Relaxed structures from a DFT study of Ti(CH3CH(CH3)O)3 adsorbed on Al-terminated Al3Ti(110)

They can include metastable forms and reference structures, such as a clean host or a free molecule. Learned potentials proposed many of the starting structures, and made any amorphous part.

A slab (Al88C9H21O3Ti25), relaxed in rev-vdW-DF2 with the first 64 atoms held:
146
Lattice="13.8447 0 0 -3.1364 13.4847 0 0 0 27.5" pbc="T T F"
Al 2.4 0.843 6
Al 9.322 0.843 6
Al 0.277 2.528 6
Al 7.2 2.528 6
Al 5.077 4.214 6
Al 11.999 4.214 6
Al 2.954 5.9 6
Al 9.877 5.9 6
Al 0.832 7.585 6
Al 7.754 7.585 6
Al -1.291 9.271 6
Al 5.631 9.271 6
Al 3.509 10.956 6
Al 10.431 10.956 6
Al 1.386 12.642 6
Al 8.309 12.642 6
Al 0 0 7.355
Ti 6.922 0 7.355
Al 4.8 1.686 7.355
Ti 11.722 1.686 7.355
Ti 2.677 3.371 7.355
Al 9.599 3.371 7.355
Al 0.554 5.057 7.355
Ti 7.477 5.057 7.355
Ti -1.568 6.742 7.355
Al 5.354 6.742 7.355
Ti 3.232 8.428 7.355
Al 10.154 8.428 7.355
Al 1.109 10.114 7.355
Ti 8.031 10.114 7.355
Ti -1.014 11.799 7.355
Al 5.909 11.799 7.355
Al 2.4 0.843 8.71
Al 9.322 0.843 8.71
Al 0.277 2.528 8.71
Al 7.2 2.528 8.71
Al 5.077 4.214 8.71
Al 11.999 4.214 8.71
Al 2.954 5.9 8.71
Al 9.877 5.9 8.71
Al 0.832 7.585 8.71
Al 7.754 7.585 8.71
Al -1.291 9.271 8.71
Al 5.631 9.271 8.71
Al 3.509 10.956 8.71
Al 10.431 10.956 8.71
Al 1.386 12.642 8.71
Al 8.309 12.642 8.71
Ti 0 0 10.066
Al 6.922 0 10.066
Ti 4.8 1.686 10.066
Al 11.722 1.686 10.066
Al 2.677 3.371 10.066
Ti 9.599 3.371 10.066
Ti 0.554 5.057 10.066
Al 7.477 5.057 10.066
Al -1.568 6.742 10.066
Ti 5.354 6.742 10.066
Al 3.232 8.428 10.066
Ti 10.154 8.428 10.066
Ti 1.109 10.114 10.066
Al 8.031 10.114 10.066
Al -1.014 11.799 10.066
Ti 5.909 11.799 10.066
Al 2.396 0.846 11.417
Al 9.324 0.84 11.415
Al 0.279 2.536 11.413
Al 7.203 2.523 11.413
Al 5.085 4.211 11.378
Al 12.005 4.219 11.419
Al 2.958 5.895 11.404
Al 9.882 5.898 11.415
Al 0.829 7.587 11.423
Al 7.758 7.583 11.389
Al -1.3 9.273 11.379
Al 5.633 9.273 11.425
Al 3.513 10.96 11.38
Al 10.422 10.958 11.416
Al 1.381 12.637 11.414
Al 8.305 12.641 11.416
Ti 11.726 1.691 12.78
Ti 2.701 3.385 12.781
Ti 7.49 5.048 12.776
Ti -1.559 6.767 12.795
Ti 3.23 8.414 12.799
Ti 8.011 10.093 12.791
Ti -1.034 11.812 12.773
Ti 3.784 13.479 12.78
Al 5.378 6.74 12.935
Al 10.143 8.427 12.945
Al 1.061 10.114 12.883
Al 13.834 0.007 12.969
Al 4.8 1.665 12.954
Al 9.614 3.369 12.966
Al 0.592 5.115 13.03
Al 5.883 11.77 12.994
Al 5.135 4.156 13.993
Al 7.791 7.562 14.016
Al -1.36 9.312 13.99
Al 3.443 10.983 13.984
Al 9.333 0.835 14.062
Al 2.389 0.862 14.065
Al 0.283 2.54 14.053
Al 7.227 2.506 14.062
Al 12.016 4.224 14.065
Al 3.007 5.814 14.138
Al 9.902 5.895 14.065
Al 10.391 10.97 14.062
Al 1.351 12.65 14.063
Al 8.295 12.64 14.061
Al 0.781 7.689 14.174
Al 5.666 9.271 14.183
Ti 3.269 8.277 15.449
O 3.362 6.358 15.912
O 1.356 8.265 15.936
O 5.02 9.027 15.968
H 0.046 9.817 16.307
H 2.044 4.025 16.502
H 6.433 11.241 16.621
H 0.969 5.434 16.712
H 7.634 8.997 16.838
H -1.018 7.635 16.938
C 0.611 9.062 16.89
H 4.525 4.221 17.102
C 1.832 4.9 17.137
C 3.052 5.803 17.22
H 2.27 10.427 17.217
H 4.747 11.402 17.177
C 5.546 9.378 17.278
H 6.727 7.554 17.373
C 5.702 10.889 17.367
C 6.852 8.637 17.524
C -0.359 8.166 17.641
C 4.288 5.086 17.742
H 5.158 5.757 17.752
C 1.585 9.791 17.805
H 2.823 6.664 17.88
H 4.792 9.039 18.014
H 1.56 4.541 18.141
H 0.185 7.423 18.244
H -0.988 8.77 18.313
H 2.172 9.075 18.406
H 6.061 11.176 18.366
H 1.04 10.449 18.498
H 7.191 8.809 18.557
H 4.112 4.721 18.766

A slab (Al88C9H21O3Ti25), relaxed in rev-vdW-DF2 with the first 64 atoms held:
146
Lattice="13.8447 0 0 -3.1364 13.4847 0 0 0 27.5" pbc="T T F"
Al 2.4 0.843 6
Al 9.322 0.843 6
Al 0.277 2.528 6
Al 7.2 2.528 6
Al 5.077 4.214 6
Al 11.999 4.214 6
Al 2.954 5.9 6
Al 9.877 5.9 6
Al 0.832 7.585 6
Al 7.754 7.585 6
Al -1.291 9.271 6
Al 5.631 9.271 6
Al 3.509 10.956 6
Al 10.431 10.956 6
Al 1.386 12.642 6
Al 8.309 12.642 6
Al 0 0 7.355
Ti 6.922 0 7.355
Al 4.8 1.686 7.355
Ti 11.722 1.686 7.355
Ti 2.677 3.371 7.355
Al 9.599 3.371 7.355
Al 0.554 5.057 7.355
Ti 7.477 5.057 7.355
Ti -1.568 6.742 7.355
Al 5.354 6.742 7.355
Ti 3.232 8.428 7.355
Al 10.154 8.428 7.355
Al 1.109 10.114 7.355
Ti 8.031 10.114 7.355
Ti -1.014 11.799 7.355
Al 5.909 11.799 7.355
Al 2.4 0.843 8.71
Al 9.322 0.843 8.71
Al 0.277 2.528 8.71
Al 7.2 2.528 8.71
Al 5.077 4.214 8.71
Al 11.999 4.214 8.71
Al 2.954 5.9 8.71
Al 9.877 5.9 8.71
Al 0.832 7.585 8.71
Al 7.754 7.585 8.71
Al -1.291 9.271 8.71
Al 5.631 9.271 8.71
Al 3.509 10.956 8.71
Al 10.431 10.956 8.71
Al 1.386 12.642 8.71
Al 8.309 12.642 8.71
Ti 0 0 10.066
Al 6.922 0 10.066
Ti 4.8 1.686 10.066
Al 11.722 1.686 10.066
Al 2.677 3.371 10.066
Ti 9.599 3.371 10.066
Ti 0.554 5.057 10.066
Al 7.477 5.057 10.066
Al -1.568 6.742 10.066
Ti 5.354 6.742 10.066
Al 3.232 8.428 10.066
Ti 10.154 8.428 10.066
Ti 1.109 10.114 10.066
Al 8.031 10.114 10.066
Al -1.014 11.799 10.066
Ti 5.909 11.799 10.066
Al 2.402 0.841 11.414
Al 9.324 0.845 11.415
Al 0.28 2.528 11.385
Al 7.203 2.527 11.415
Al 5.08 4.212 11.412
Al 11.998 4.217 11.428
Al 2.955 5.897 11.392
Al 9.875 5.9 11.384
Al 0.829 7.585 11.42
Al 7.75 7.585 11.409
Al -1.291 9.273 11.385
Al 5.628 9.272 11.417
Al 3.506 10.954 11.417
Al 10.43 10.96 11.409
Al 1.388 12.639 11.415
Al 8.306 12.645 11.418
Ti 11.743 1.701 12.789
Ti 2.686 3.365 12.778
Ti 7.482 5.058 12.783
Ti 12.258 6.758 12.822
Ti 3.222 8.404 12.79
Ti 8.019 10.123 12.78
Ti -1.015 11.794 12.784
Ti 3.789 13.481 12.781
Al 10.117 8.457 12.896
Al 4.81 1.678 12.962
Al 9.624 3.394 12.99
Al 0.552 5.055 12.955
Al 5.366 6.743 12.95
Al 1.093 10.088 12.985
Al 5.904 11.801 12.97
Al 10.709 13.472 12.953
Al 0.317 2.488 14.006
Al 3.007 5.871 14.02
Al 9.851 5.947 13.985
Al 7.735 7.6 14.049
Al -1.343 9.289 13.988
Al 2.42 0.824 14.062
Al 9.331 0.848 14.059
Al 7.214 2.52 14.062
Al 5.102 4.199 14.061
Al 5.614 9.27 14.064
Al 3.504 10.944 14.064
Al 10.41 10.971 14.05
Al 1.397 12.632 14.062
Al 8.303 12.659 14.065
Al 12.015 4.156 14.185
Al 0.89 7.581 14.151
Ti -1.403 6.632 15.616
O 12.222 4.725 15.993
O 0.423 7.256 15.96
H 9.736 8.715 16.134
H 10.322 2.831 16.473
H 1.355 9.695 16.513
O 11.3 7.509 16.681
H 12.762 2.18 16.856
H 2.24 7.397 16.894
H 9.743 4.439 16.991
C 1.186 7.625 17.143
C 10.214 8.35 17.067
C 10.437 3.621 17.232
H 11.481 10.102 17.243
C 11.875 4.112 17.274
H 8.831 6.689 17.252
C 1.035 9.116 17.394
H 0.059 3.375 17.532
C 12.87 3.004 17.579
H -0.013 9.366 17.618
C 10.755 9.538 17.849
C 9.206 7.528 17.857
H 11.969 4.915 18.027
H 0.851 5.698 18.078
H 8.347 8.154 18.14
H 9.933 10.219 18.117
H 10.155 3.202 18.21
H 1.659 9.421 18.248
C 0.739 6.766 18.314
H 12.687 2.605 18.588
H -0.314 6.973 18.565
H 9.668 7.128 18.774
H 11.248 9.2 18.774
H 1.351 6.988 19.2

A slab (Al88C9H21O3Ti25), relaxed in rev-vdW-DF2 with the first 64 atoms held:
146
Lattice="13.8447 0 0 -3.1364 13.4847 0 0 0 27.5" pbc="T T F"
Al 2.4 0.843 6
Al 9.322 0.843 6
Al 0.277 2.528 6
Al 7.2 2.528 6
Al 5.077 4.214 6
Al 11.999 4.214 6
Al 2.954 5.9 6
Al 9.877 5.9 6
Al 0.832 7.585 6
Al 7.754 7.585 6
Al -1.291 9.271 6
Al 5.631 9.271 6
Al 3.509 10.956 6
Al 10.431 10.956 6
Al 1.386 12.642 6
Al 8.309 12.642 6
Al 0 0 7.355
Ti 6.922 0 7.355
Al 4.8 1.686 7.355
Ti 11.722 1.686 7.355
Ti 2.677 3.371 7.355
Al 9.599 3.371 7.355
Al 0.554 5.057 7.355
Ti 7.477 5.057 7.355
Ti -1.568 6.742 7.355
Al 5.354 6.742 7.355
Ti 3.232 8.428 7.355
Al 10.154 8.428 7.355
Al 1.109 10.114 7.355
Ti 8.031 10.114 7.355
Ti -1.014 11.799 7.355
Al 5.909 11.799 7.355
Al 2.4 0.843 8.71
Al 9.322 0.843 8.71
Al 0.277 2.528 8.71
Al 7.2 2.528 8.71
Al 5.077 4.214 8.71
Al 11.999 4.214 8.71
Al 2.954 5.9 8.71
Al 9.877 5.9 8.71
Al 0.832 7.585 8.71
Al 7.754 7.585 8.71
Al -1.291 9.271 8.71
Al 5.631 9.271 8.71
Al 3.509 10.956 8.71
Al 10.431 10.956 8.71
Al 1.386 12.642 8.71
Al 8.309 12.642 8.71
Ti 0 0 10.066
Al 6.922 0 10.066
Ti 4.8 1.686 10.066
Al 11.722 1.686 10.066
Al 2.677 3.371 10.066
Ti 9.599 3.371 10.066
Ti 0.554 5.057 10.066
Al 7.477 5.057 10.066
Al -1.568 6.742 10.066
Ti 5.354 6.742 10.066
Al 3.232 8.428 10.066
Ti 10.154 8.428 10.066
Ti 1.109 10.114 10.066
Al 8.031 10.114 10.066
Al -1.014 11.799 10.066
Ti 5.909 11.799 10.066
Al 2.398 0.845 11.428
Al 9.324 0.841 11.413
Al 0.275 2.528 11.381
Al 7.2 2.527 11.387
Al 5.074 4.216 11.429
Al 11.995 4.214 11.408
Al 2.954 5.901 11.382
Al 9.873 5.902 11.417
Al 0.83 7.589 11.408
Al 7.752 7.583 11.415
Al -1.294 9.274 11.417
Al 5.633 9.268 11.415
Al 3.511 10.954 11.414
Al 10.433 10.959 11.415
Al 1.388 12.642 11.385
Al 8.311 12.641 11.415
Ti 11.726 1.687 12.783
Ti 2.657 3.386 12.817
Ti 7.467 5.034 12.789
Ti 12.264 6.752 12.78
Ti 3.231 8.424 12.783
Ti 8.034 10.111 12.781
Ti -0.993 11.813 12.788
Ti 3.792 13.48 12.778
Al 0.517 5.086 12.895
Al 0.022 0.021 12.988
Al 4.796 1.689 12.965
Al 9.611 3.373 12.952
Al 5.339 6.715 12.989
Al 10.15 8.431 12.968
Al 1.109 10.101 12.953
Al 5.917 11.792 12.961
Al 7.248 2.501 14.009
Al 0.246 2.573 13.98
Al 11.979 4.23 14.049
Al 2.903 5.919 13.981
Al 0.811 7.601 14.049
Al 1.424 12.601 14.005
Al 9.344 0.828 14.062
Al 9.859 5.901 14.065
Al 7.751 7.577 14.058
Al -1.296 9.288 14.065
Al 5.642 9.261 14.062
Al 3.528 10.938 14.062
Al 10.439 10.961 14.059
Al 8.321 12.634 14.063
Al 2.412 0.776 14.182
Al 5.143 4.217 14.187
Ti 2.806 3.262 15.593
O 2.616 1.357 15.985
O 4.612 3.898 15.988
H 0.135 5.386 16.133
H 6.285 5.976 16.536
H -2.329 12.883 16.521
O 1.678 4.147 16.666
H 4.599 6.401 16.948
H 0.155 12.352 16.892
H 0.164 0.989 17.018
H 7.137 3.598 16.985
C 0.613 5.009 17.061
H 1.925 6.727 17.23
C 0.895 0.205 17.267
C 2.31 0.759 17.283
H 13.052 3.368 17.254
C 5.116 4.317 17.293
C 5.466 5.795 17.252
H 4.374 0.131 17.543
H 6.015 2.368 17.632
C 0.224 13.192 17.601
C 6.293 3.432 17.672
C 1.189 6.182 17.841
C -0.406 4.204 17.856
H 2.375 1.584 18.016
H 4.284 4.154 18.003
H 12.588 4.844 18.137
H 0.388 6.883 18.117
H 5.795 6.131 18.247
H -2.495 13.277 18.254
H 0.066 12.801 18.617
H 6.627 3.668 18.694
H 0.051 3.802 18.773
H 1.682 5.829 18.761

A slab (Al88C9H21O3Ti25), relaxed in rev-vdW-DF2 with the first 64 atoms held:
146
Lattice="13.8447 0 0 -3.1364 13.4847 0 0 0 27.5" pbc="T T F"
Al 2.4 0.843 6
Al 9.322 0.843 6
Al 0.277 2.528 6
Al 7.2 2.528 6
Al 5.077 4.214 6
Al 11.999 4.214 6
Al 2.954 5.9 6
Al 9.877 5.9 6
Al 0.832 7.585 6
Al 7.754 7.585 6
Al -1.291 9.271 6
Al 5.631 9.271 6
Al 3.509 10.956 6
Al 10.431 10.956 6
Al 1.386 12.642 6
Al 8.309 12.642 6
Al 0 0 7.355
Ti 6.922 0 7.355
Al 4.8 1.686 7.355
Ti 11.722 1.686 7.355
Ti 2.677 3.371 7.355
Al 9.599 3.371 7.355
Al 0.554 5.057 7.355
Ti 7.477 5.057 7.355
Ti -1.568 6.742 7.355
Al 5.354 6.742 7.355
Ti 3.232 8.428 7.355
Al 10.154 8.428 7.355
Al 1.109 10.114 7.355
Ti 8.031 10.114 7.355
Ti -1.014 11.799 7.355
Al 5.909 11.799 7.355
Al 2.4 0.843 8.71
Al 9.322 0.843 8.71
Al 0.277 2.528 8.71
Al 7.2 2.528 8.71
Al 5.077 4.214 8.71
Al 11.999 4.214 8.71
Al 2.954 5.9 8.71
Al 9.877 5.9 8.71
Al 0.832 7.585 8.71
Al 7.754 7.585 8.71
Al -1.291 9.271 8.71
Al 5.631 9.271 8.71
Al 3.509 10.956 8.71
Al 10.431 10.956 8.71
Al 1.386 12.642 8.71
Al 8.309 12.642 8.71
Ti 0 0 10.066
Al 6.922 0 10.066
Ti 4.8 1.686 10.066
Al 11.722 1.686 10.066
Al 2.677 3.371 10.066
Ti 9.599 3.371 10.066
Ti 0.554 5.057 10.066
Al 7.477 5.057 10.066
Al -1.568 6.742 10.066
Ti 5.354 6.742 10.066
Al 3.232 8.428 10.066
Ti 10.154 8.428 10.066
Ti 1.109 10.114 10.066
Al 8.031 10.114 10.066
Al -1.014 11.799 10.066
Ti 5.909 11.799 10.066
Al 2.403 0.85 11.413
Al 9.327 0.839 11.405
Al 0.273 2.532 11.417
Al 7.197 2.53 11.427
Al 5.073 4.222 11.378
Al 11.992 4.21 11.413
Al 2.951 5.908 11.416
Al 9.873 5.892 11.419
Al 0.832 7.589 11.417
Al 7.756 7.58 11.415
Al -1.288 9.269 11.414
Al 5.634 9.267 11.4
Al 3.508 10.954 11.417
Al 10.437 10.954 11.413
Al 1.384 12.637 11.381
Al 8.313 12.635 11.375
Ti 6.936 0.004 12.803
Ti 11.713 1.659 12.78
Ti 2.658 3.388 12.772
Ti 7.454 5.04 12.796
Ti 12.272 6.737 12.781
Ti 3.247 8.453 12.794
Ti 8.043 10.101 12.777
Ti -1.009 11.803 12.781
Al 4.785 1.732 12.879
Al 5.354 6.754 12.945
Al 5.921 11.778 12.93
Al 0.019 0.005 12.955
Al 9.547 3.318 13.033
Al 0.545 5.067 12.97
Al 10.159 8.413 12.966
Al 1.13 10.145 12.989
Al 5.023 4.268 13.987
Al 5.659 9.239 14.037
Al 8.377 12.598 13.989
Al 1.344 12.703 13.987
Al 9.415 0.811 14.139
Al 2.383 0.876 14.062
Al 0.255 2.535 14.065
Al 11.989 4.205 14.051
Al 2.933 5.934 14.062
Al 9.869 5.879 14.066
Al 0.832 7.601 14.063
Al 7.764 7.56 14.064
Al -1.282 9.262 14.061
Al 3.519 10.938 14.148
Al 10.458 10.935 14.061
Al 7.076 2.531 14.187
Ti 3.959 13.45 15.47
O 8.982 0.358 15.922
O 6.635 1.826 15.953
O 3.603 11.562 15.954
H 4.763 2.66 16.226
H 10.698 2.45 16.428
H 1.462 10.094 16.52
H 9.01 2.915 16.777
H 3.909 9.717 16.795
H 11.514 0.129 16.933
C 5.621 2.343 16.854
H 6.547 4.304 16.902
C 9.856 2.305 17.123
C 3.467 10.684 17.105
H 4.764 0.376 17.201
C 9.485 0.833 17.205
C 1.99 10.479 17.406
C 6.177 3.542 17.604
H 7.268 12.381 17.587
C 7.529 13.448 17.616
H 1.517 11.426 17.71
C 5.155 1.23 17.78
H 8.659 0.7 17.93
H 5.312 11.374 18.004
H 10.163 2.669 18.116
H 5.389 3.997 18.222
H 1.869 9.75 18.221
H 7.006 3.237 18.262
C 4.255 11.243 18.275
H 5.98 0.888 18.428
H 4.34 1.587 18.426
H 10.988 0.22 18.636
H 3.845 12.212 18.599
H 4.203 10.551 19.13
